Relaxed structures: amorphous Zr54Ni21Cu17Si8

A learned potential made each cell by melting and quenching, and DFT then relaxed it at 0 K.

A cell of the glass, with its volume free (Cu16Ni20Si8Zr52), relaxed in r2SCAN:
96
Lattice="11.9394 0 0 0 11.9394 0 0 0 11.9394" pbc="T T T"
Zr 6.471 9.884 0.177
Ni 3.542 10.101 0.451
Ni 7.358 1.441 0.577
Zr 3.897 5.46 0.598
Zr 11.866 9.72 0.617
Ni 2.223 3.681 0.691
Cu 4.711 2.744 0.778
Zr 0.461 6.14 0.807
Cu 4.957 7.926 0.964
Zr 8.915 11.258 0.983
Zr 9.103 8.039 1.104
Si 0.718 1.687 1.266
Zr 7.189 3.826 1.461
Zr 5.212 0.268 1.736
Zr 10.031 2.436 1.883
Ni 7.131 6.437 1.977
Zr 2.317 8.183 1.992
Ni 11.394 11.841 1.955
Cu 0.363 3.877 2.348
Zr 2.189 11.374 2.337
Si 4.564 9.73 2.624
Zr 9.718 5.474 2.703
Si 7.807 0.994 2.84
Zr 2.876 2.433 2.773
Ni 4.967 4.523 2.817
Si 10.126 9.773 2.982
Zr 2.332 5.593 3.368
Zr 5.106 7.153 3.482
Zr 7.219 10.197 3.499
Cu 0.271 1.62 3.634
Cu 9.783 0.106 3.81
Zr 5.718 2.316 3.849
Zr 11.686 7.637 3.834
Cu 8.621 7.798 3.895
Cu 8.674 2.911 4.17
Zr 7.134 5.133 4.386
Zr 0.358 10.815 4.43
Ni 1.527 3.575 4.828
Zr 11.101 4.375 4.813
Zr 4.286 11.463 4.778
Zr 2.561 8.383 4.976
Ni 5.029 9.16 5.101
Zr 7.875 0.768 5.737
Zr 2.207 1.404 5.841
Cu 1.286 5.979 5.781
Zr 9.775 9.844 5.821
Ni 6.812 3.266 5.939
Zr 4.023 4.211 5.854
Cu 8.977 6.314 5.854
Zr 11.08 1.532 6.075
Cu 4.412 6.782 6.104
Zr 7.02 8.303 6.156
Cu 5.196 1.559 6.326
Ni 6.275 10.893 6.51
Ni 0.67 8.821 6.586
Si 2.314 10.685 6.59
Zr 9.109 3.536 7.022
Cu 6.509 5.613 6.96
Zr 11.045 6.856 7.141
Cu 0.065 11.194 7.142
Zr 1.025 3.874 7.606
Ni 3.51 2.671 7.833
Zr 4.238 8.842 7.835
Zr 4.167 0.049 8.11
Cu 8.855 8.322 8.103
Ni 7.008 0.832 8.241
Zr 1.76 6.835 8.308
Zr 6.111 3.183 8.363
Cu 10.917 9.426 8.361
Zr 9.635 0.046 8.476
Si 6.568 7.481 8.713
Zr 1.175 1.097 8.849
Zr 8.535 5.641 8.828
Si 10.841 2.551 8.865
Zr 4.48 5.721 8.909
Zr 6.92 10.239 8.991
Zr 1.698 9.917 9.148
Ni 10.993 5.022 9.294
Ni 11.705 10.9 10.069
Zr 3.414 3.224 10.241
Si 4.301 10.334 10.224
Zr 8.476 2.73 10.349
Zr 11.163 7.589 10.263
Ni 5.365 8.245 10.438
Ni 8.082 0.063 10.547
Ni 1.845 5.389 10.463
Cu 8.276 7.975 10.453
Zr 5.659 0.905 10.631
Ni 9.587 9.953 10.761
Ni 6.008 3.764 10.882
Zr 2.825 7.835 10.925
Zr 0.307 3.408 11.069
Zr 10.884 0.808 11.28
Zr 6.638 6.211 11.352
Zr 2.46 0.539 11.519
Zr 9.647 5.176 11.796

A cell of the glass, with its volume free (Cu18Ni22Si8Zr56), relaxed in r2SCAN:
104
Lattice="12.2634 0 0 0 12.2634 0 0 0 12.2634" pbc="T T T"
Si 7.452 0.318 0.321
Cu 0.897 6.636 0.415
Ni 5.306 7.062 0.42
Ni 7.727 7.701 0.569
Ni 9.1 1.94 0.706
Zr 10.985 4.469 0.812
Zr 0.528 9.67 1.002
Cu 0.789 2.746 1.314
Cu 4.232 5.001 1.34
Zr 4.946 0.053 1.449
Ni 3.068 10.035 1.386
Zr 9.843 11.532 1.487
Si 9.211 6.269 1.746
Cu 5.968 3.519 1.782
Cu 8.401 3.982 1.825
Zr 3.07 7.456 1.77
Zr 1.813 0.24 1.896
Ni 3.373 2.502 1.877
Zr 5.762 9.162 1.904
Ni 7.407 11.089 2.177
Zr 6.509 6.123 2.62
Zr 11.822 7.081 2.641
Zr 1.841 4.837 2.656
Zr 7.442 1.45 2.784
Ni 11.148 9.636 2.882
Zr 8.772 8.685 2.977
Zr 10.486 2.054 3.155
Cu 3.962 10.58 3.549
Ni 11.972 4.093 3.609
Ni 4.073 5.721 3.838
Cu 4.145 0.728 3.906
Zr 1.71 9.381 3.864
Zr 4.6 3.277 4.08
Cu 7.303 3.744 4.057
Zr 1.52 2.219 4.181
Zr 9.668 5.198 4.172
Zr 11.982 11.709 4.211
Ni 1.869 6.894 4.311
Ni 6.744 8.146 4.276
Zr 9.047 11.779 4.512
Zr 6.234 10.9 4.75
Zr 4.293 7.919 4.933
Cu 2.353 11.905 4.925
Ni 6.295 1.312 4.98
Si 0.038 5.849 5.17
Zr 11.183 8.584 5.309
Cu 8.443 7.045 5.542
Zr 6.263 5.528 5.857
Ni 10.6 0.997 5.981
Zr 8.273 2.322 6.123
Zr 11.365 3.371 6.184
Zr 2.772 4.838 6.19
Si 0.866 10.261 6.314
Zr 8.591 9.432 6.403
Cu 3.037 2.198 6.517
Ni 6.251 8.378 6.575
Cu 5.578 3.016 6.718
Ni 10.553 6.461 6.699
Zr 3.601 10.175 6.746
Si 8.922 4.883 6.851
Zr 1.591 7.649 6.936
Zr 0.966 0.623 6.956
Zr 4.964 0.48 7.055
Cu 8.23 12.163 7.288
Cu 0.226 5.454 7.586
Zr 10.79 11.188 7.603
Ni 5.025 4.981 8.038
Zr 4.425 7.482 8.19
Zr 6.463 10.318 8.23
Zr 7.742 6.847 8.374
Ni 6.675 1.392 8.692
Zr 10.523 1.91 8.693
Zr 1.137 3.13 8.701
Zr 10.863 8.223 8.667
Cu 2.855 0.287 8.938
Zr 7.356 3.829 8.894
Si 2.9 5.272 9.049
Zr 1.3 9.968 8.956
Ni 8.823 9.968 9.142
Zr 4.194 2.745 9.254
Zr 10.281 5.166 9.362
Ni 4.01 10.127 9.406
Si 0.404 0.304 9.589
Zr 8.565 0.353 10.135
Zr 0.615 6.274 10.11
Ni 8.81 7.896 10.362
Zr 5.434 12.112 10.524
Zr 6.109 8.372 10.613
Zr 5.166 5.48 10.664
Zr 11.028 10.642 10.75
Cu 9.378 3.105 10.912
Cu 12.017 3.538 10.858
Zr 3.056 8.109 11.012
Ni 0.486 8.646 10.987
Cu 1.598 1.746 11.089
Zr 2.408 11.361 11.417
Zr 8.061 5.518 11.573
Zr 6.436 2.625 11.687
Zr 2.434 4.216 11.76
Zr 7.961 10.078 11.773
Si 3.752 1.679 11.904
Ni 4.718 10.068 11.916
Zr 11.327 1.262 11.988
Zr 10.495 7.63 12.037

A cell of the glass, with its volume free (Cu16Ni20Si8Zr52), relaxed in r2SCAN:
96
Lattice="11.938 0 0 0 11.938 0 0 0 11.938" pbc="T T T"
Cu 7.425 0.355 0
Zr 9.763 7.483 0.115
Zr 6.684 6.7 0.187
Si 11.844 9.3 0.361
Ni 1.057 1.416 0.523
Ni 4.238 7.604 0.496
Zr 9.64 10.824 0.529
Cu 3.031 11.464 0.504
Zr 5.61 10.137 0.58
Zr 6.183 3.191 0.784
Zr 1.089 6.884 1.335
Zr 3.901 5.143 1.4
Zr 3.318 2.003 1.501
Zr 9.059 4.693 1.641
Si 7.968 8.881 1.584
Si 5.827 0.66 1.78
Zr 2.883 9.061 1.872
Ni 11.044 1.555 1.952
Zr 8.506 1.751 2.211
Zr 0.552 3.793 2.159
Zr 0.839 11.375 2.208
Cu 6.545 5.212 2.54
Ni 10.995 6.003 2.607
Ni 8.419 6.953 2.757
Zr 5.802 7.935 3.009
Zr 10.603 8.814 2.994
Si 10.131 11.648 3.011
Ni 3.158 6.714 3.25
Zr 7.532 10.889 3.366
Zr 4.246 11.129 3.55
Ni 10.063 3.43 3.706
Zr 5.432 2.266 3.884
Ni 1.403 9.199 3.91
Si 2.507 1.328 3.994
Zr 2.781 4.11 4.314
Cu 5.102 5.488 4.361
Zr 11.758 1.52 4.469
Ni 0.139 4.373 4.639
Zr 0.971 6.776 4.564
Zr 7.768 4.076 4.685
Ni 8.599 8.674 4.81
Zr 9.795 6.247 4.903
Ni 10.412 10.853 5.063
Cu 6.125 9.562 5.206
Zr 8.921 1.023 5.285
Zr 3.673 8.499 5.276
Zr 1.61 11.07 5.533
Ni 3.948 1.092 5.77
Zr 6.753 7.122 6.037
Zr 6.085 0.051 6.211
Cu 3.492 5.975 6.176
Zr 11.282 8.884 6.271
Zr 10.533 3.547 6.493
Zr 5.379 3.912 6.6
Zr 1.991 2.156 6.729
Cu 1.384 4.794 6.78
Zr 8.463 10.078 6.913
Cu 11.599 6.326 7.021
Ni 9.253 7.476 7.204
Si 8.266 5.128 7.252
Zr 11.176 0.358 7.416
Zr 7.729 2.241 7.487
Ni 5.834 9.018 7.625
Zr 3.713 10.601 7.711
Zr 2.083 7.676 7.907
Cu 5.082 6.571 8.057
Si 0.875 10.125 8.216
Ni 1.715 0.276 8.432
Zr 4.709 1.614 8.518
Zr 3.299 4.613 8.682
Zr 0.286 3.134 8.928
Ni 0.971 5.708 9.196
Zr 7.723 7.661 9.218
Cu 9.368 3.353 9.251
Zr 10.296 5.893 9.253
Zr 6.637 10.919 9.34
Zr 6.593 4.533 9.525
Zr 10.479 9.304 9.513
Zr 9.169 0.43 9.723
Zr 4.798 8.401 9.96
Cu 6.813 1.819 10.073
Si 4.181 11.148 10.315
Zr 2.516 1.5 10.398
Zr 2.051 9.501 10.621
Zr 0.038 11.698 10.62
Cu 2.618 6.834 10.679
Cu 0.223 7.356 10.715
Ni 4.72 5.73 10.774
Cu 4.313 3.326 10.956
Ni 8.64 5.264 11.067
Ni 7.811 9.368 11.162
Zr 1.634 4.338 11.328
Ni 5.017 0.959 11.477
Cu 8.361 2.888 11.451
Zr 10.868 2.504 11.562
Cu 11.162 5.208 11.859

A cell of the glass, with its volume free (Cu18Ni22Si8Zr56), relaxed in r2SCAN:
104
Lattice="12.2392 0 0 0 12.2392 0 0 0 12.2392" pbc="T T T"
Ni 1.697 1.397 0.128
Zr 5.952 4.539 0.089
Si 9.936 7.616 0.127
Cu 6.665 9.262 0.12
Zr 12.108 9.452 0.165
Zr 2.946 4.738 0.342
Zr 11.682 0.325 0.922
Zr 9.574 4.929 1.016
Cu 2.946 8.04 0.98
Zr 4.062 1.763 1.051
Zr 6.233 11.79 1.095
Zr 2.272 11.074 1.163
Zr 9.367 10.174 1.403
Zr 7.463 2.382 1.602
Cu 4.584 9.793 1.641
Zr 7.629 7.146 1.692
Ni 9.49 0.841 1.95
Cu 0.119 4.935 2.036
Ni 4.914 6.152 2.012
Cu 10.911 2.874 2.258
Cu 1.201 8.66 2.389
Ni 7.233 4.73 2.64
Zr 11.045 7.417 2.577
Si 7.039 9.685 2.571
Zr 1.548 2.7 2.653
Zr 4.547 3.902 3.035
Zr 2.267 6.206 2.951
Cu 3.845 11.897 2.967
Si 5.77 1.111 3.38
Cu 1.389 0.082 3.463
Zr 5.074 8.055 3.548
Zr 11.644 10.368 3.482
Si 9.193 5.86 3.678
Zr 8.242 11.992 3.788
Zr 11.13 1.028 4.227
Zr 8.873 3.057 4.239
Zr 8.763 8.782 4.423
Zr 2.376 9.676 4.534
Zr 11.89 4.655 4.603
Cu 0.582 7.534 4.586
Zr 5.568 10.752 4.62
Cu 6.309 3.052 4.695
Zr 3.427 1.435 4.921
Si 2.481 4.158 4.917
Zr 6.765 5.747 4.934
Cu 4.2 5.963 4.91
Ni 0.979 2.137 5.277
Ni 10.546 7.107 5.25
Ni 9.509 4.863 5.812
Cu 10.166 11.029 5.764
Cu 6.72 8.571 6.053
Zr 6.248 0.943 6.236
Cu 4.319 8.551 6.234
Ni 3.655 11.297 6.229
Ni 8.882 0.865 6.331
Si 7.833 10.868 6.283
Zr 0.742 11.909 6.279
Cu 8.496 6.82 6.549
Zr 2.359 6.59 6.552
Zr 11.801 8.947 6.568
Zr 10.736 2.582 6.762
Zr 4.561 3.812 6.974
Zr 7.709 3.698 7.268
Zr 1.38 3.729 7.38
Zr 11.282 5.861 7.483
Zr 2.383 9.644 7.8
Zr 5.908 6.77 7.876
Zr 8.81 8.879 7.917
Zr 3.311 0.883 7.98
Zr 5.587 10.491 7.953
Si 0.506 1.337 8.452
Ni 7.938 11.683 8.482
Zr 10.549 11.742 8.46
Cu 8.888 5.622 8.632
Ni 1.039 7.244 8.563
Ni 8.895 1.776 8.672
Zr 6.218 1.492 9.041
Ni 4.03 8.146 9.003
Ni 0.113 9.821 9.043
Zr 11.042 3.448 9.441
Ni 6.25 4.794 9.39
Zr 3.448 5.41 9.522
Ni 0.814 5.143 9.913
Zr 11.008 7.88 9.851
Cu 6.316 8.806 9.879
Zr 2.25 2.601 10.238
Zr 1.396 11.662 10.317
Ni 4.71 3.139 10.468
Zr 8.134 3.528 10.532
Cu 11.58 1.146 10.61
Zr 2.06 8.281 10.643
Zr 8.615 9.904 10.642
Ni 6.404 11.526 10.551
Zr 7.927 6.752 10.691
Ni 10.384 5.464 10.758
Ni 4.031 0.595 10.886
Zr 4.252 10.278 11.023
Ni 10.891 11.043 10.964
Zr 8.795 0.554 11.255
Si 6.184 1.673 11.622
Zr 4.884 7.219 11.727
Zr 0.027 3.439 12.13
Ni 9.953 2.5 12.22
Zr 0.314 6.474 12.181

A cell of the glass, with its volume free (Cu16Ni20Si8Zr52), relaxed in r2SCAN:
96
Lattice="11.9279 0 0 0 11.9279 0 0 0 11.9279" pbc="T T T"
Ni 6.786 11.516 0.021
Si 3.111 4.355 0.058
Zr 0.281 10.689 0.263
Zr 5.896 8.951 0.422
Zr 1.437 1.928 0.504
Zr 7.936 4.689 0.527
Cu 0.483 7.832 0.461
Zr 8.049 1.597 0.886
Zr 4.38 0.158 0.998
Zr 3.15 6.961 0.991
Ni 3.37 9.669 1.072
Si 10.744 0.958 1.407
Zr 9.949 6.853 1.37
Cu 6.413 6.657 1.614
Zr 9.032 10.633 1.599
Zr 10.437 3.645 2.029
Ni 1.972 11.688 2
Cu 11.201 9.063 2.14
Cu 3.393 2.363 2.259
Zr 5.107 4.384 2.276
Cu 6.348 10.699 2.405
Zr 1.462 4.476 2.643
Ni 0.354 6.698 2.552
Cu 7.823 8.396 2.607
Si 7.764 3.362 2.943
Ni 0.474 1.812 3.048
Zr 1.848 8.753 2.954
Cu 3.911 10.662 3.245
Zr 5.96 1.248 3.364
Zr 5.183 8.316 3.532
Si 3.229 6.359 3.711
Zr 11.805 11.198 3.663
Zr 9.301 1.266 3.847
Zr 8.005 5.967 3.844
Si 10.754 5.588 3.983
Zr 2.6 0.859 4.334
Zr 10.316 8.332 4.501
Zr 7.842 10.27 4.505
Cu 5.352 5.805 4.85
Ni 9.204 3.791 4.946
Zr 3.222 3.909 4.852
Zr 6.588 3.418 5.393
Zr 11.844 3.368 5.387
Zr 0.987 6.375 5.425
Zr 2.209 9.816 5.551
Zr 5.155 11.031 5.605
Ni 4.618 1.81 5.724
Si 10.01 11.154 5.835
Zr 6.663 7.907 6.175
Ni 10.121 1.639 6.255
Zr 7.676 0.753 6.399
Zr 0.557 0.33 6.474
Zr 9.906 6.295 6.566
Zr 3.703 7.218 6.567
Ni 7.135 5.402 6.741
Cu 4.587 4.154 7.032
Ni 3.215 0.037 7.218
Zr 11.618 9.348 7.247
Ni 2.276 5.132 7.415
Ni 4.525 9.603 7.449
Zr 2.35 2.538 7.52
Zr 8.796 9.15 7.491
Zr 9 3.443 7.752
Cu 1.149 7.328 7.905
Cu 6.732 10.72 7.975
Zr 5.199 1.578 8.088
Si 11.539 2.354 8.098
Cu 5.239 5.906 8.386
Zr 10.042 0.039 8.534
Zr 11.825 5.005 8.534
Zr 2.348 9.968 8.578
Cu 6.405 3.844 8.734
Zr 8.029 6.156 9.157
Zr 5.711 8.282 9.265
Cu 3.886 3.809 9.453
Zr 0.91 0.487 9.639
Zr 7.593 0.995 9.722
Zr 2.741 6.272 9.781
Ni 11.125 10.05 9.794
Zr 10.619 7.537 9.933
Ni 3.345 1.319 9.978
Zr 4.937 11.098 9.993
Cu 1.566 3.327 10.078
Cu 1.187 8.37 10.248
Ni 7.937 3.396 10.42
Zr 8.22 9.896 10.404
Zr 10.493 2.551 10.785
Ni 9.891 5.217 10.881
Si 3.475 8.9 10.874
Zr 5.47 5.698 11.161
Zr 5.314 2.566 11.31
Ni 2.628 11.218 11.265
Ni 9.927 11.793 11.274
Ni 8.015 7.389 11.443
Zr 0.417 5.168 11.771
Ni 10.124 9.065 11.887

A cell of the glass, with its volume free (Cu18Ni22Si8Zr56), relaxed in r2SCAN:
104
Lattice="12.2523 0 0 0 12.2523 0 0 0 12.2523" pbc="T T T"
Zr 4.565 6.224 0.095
Zr 0.048 9.113 0.068
Si 1.857 11.31 0.184
Cu 6.533 4.333 0.264
Si 2.146 4.588 0.573
Zr 9.07 8.597 0.551
Zr 10.712 1.597 0.726
Cu 8.317 2.547 0.705
Zr 1.502 1.912 0.851
Cu 3.707 0.812 1.002
Ni 7.065 6.708 1.021
Cu 5.607 11.611 1.155
Zr 8.156 11.968 1.238
Cu 10.566 10.896 1.283
Zr 8.889 5.068 1.605
Zr 1.486 6.874 1.845
Zr 4.338 3.417 1.867
Ni 1.666 9.508 1.914
Zr 11.881 4.28 1.996
Si 10.934 7.023 1.99
Zr 6.189 9.003 2.028
Ni 3.696 8.277 2.062
Zr 0.571 11.709 2.556
Ni 6.404 4.998 2.704
Zr 3.656 10.968 2.66
Ni 9.852 2.647 2.852
Ni 5.071 1.088 3.023
Ni 2.083 3.979 2.978
Zr 7.234 2.496 3.239
Si 8.54 9.863 3.234
Cu 12.226 1.872 3.37
Zr 4.406 6.38 3.47
Zr 8.489 7.128 3.472
Zr 9.929 0.037 3.623
Zr 11.214 9.293 3.553
Zr 2.731 1.481 4.11
Zr 6.773 11.646 4.196
Cu 4.457 9.083 4.311
Ni 4.631 3.782 4.384
Ni 2.008 5.751 4.58
Zr 11.694 6.315 4.616
Zr 1.828 8.341 4.561
Cu 0.302 3.771 4.798
Zr 9.493 4.188 4.882
Cu 2.267 10.898 4.928
Zr 6.709 5.177 5.296
Ni 4.537 11.591 5.255
Cu 10.748 1.971 5.351
Si 8.394 1.292 5.568
Zr 6.645 8.462 5.603
Ni 9.284 7.831 5.663
Zr 12.221 11.53 5.743
Zr 5.594 1.79 5.903
Zr 9.188 10.601 6.019
Cu 0.801 1.731 6.199
Zr 2.708 3.825 6.207
Zr 4.23 6.527 6.446
Zr 11.445 8.578 6.696
Zr 3.798 9.491 6.87
Zr 3.123 0.187 7.257
Cu 5.242 4.026 7.348
Ni 1.37 9.645 7.259
Zr 11.639 3.869 7.414
Zr 1.506 6.755 7.357
Zr 9.518 6.118 7.478
Zr 6.408 10.837 7.569
Ni 7.838 0.593 7.657
Zr 10.391 0.834 7.745
Zr 8.254 3.288 7.828
Cu 6.829 6.047 7.789
Si 8.246 8.631 7.843
Ni 3.482 2.445 8.357
Cu 11.645 10.824 8.434
Cu 1.724 4.36 8.75
Cu 8.979 10.893 8.843
Zr 1.015 1.469 8.892
Zr 5.755 1.452 9.027
Cu 3.746 5.738 9.011
Cu 11.849 6.05 9.071
Zr 5.605 7.97 9.094
Ni 3.073 8.228 9.069
Ni 0.463 8.364 9.27
Ni 4.414 10.504 9.279
Ni 9.973 4.508 9.462
Zr 1.775 10.439 9.734
Zr 5.97 4.525 9.798
Zr 10.347 8.756 9.8
Ni 10.637 2.209 9.883
Ni 7.879 9.028 10.118
Zr 8.604 0.845 10.386
Zr 3.494 0.294 10.616
Ni 7.953 3.282 10.564
Zr 8.182 6.237 10.649
Zr 3.4 3.357 10.779
Zr 1.831 6.617 10.765
Zr 0.232 3.687 10.903
Zr 6.423 10.917 10.979
Zr 11.697 12.002 11.054
Ni 9.438 10.791 11.353
Si 9.863 3.927 11.649
Zr 11.074 6.372 11.645
Si 6.384 8.222 11.678
Zr 3.736 9.258 11.941
Zr 5.995 1.722 12.035
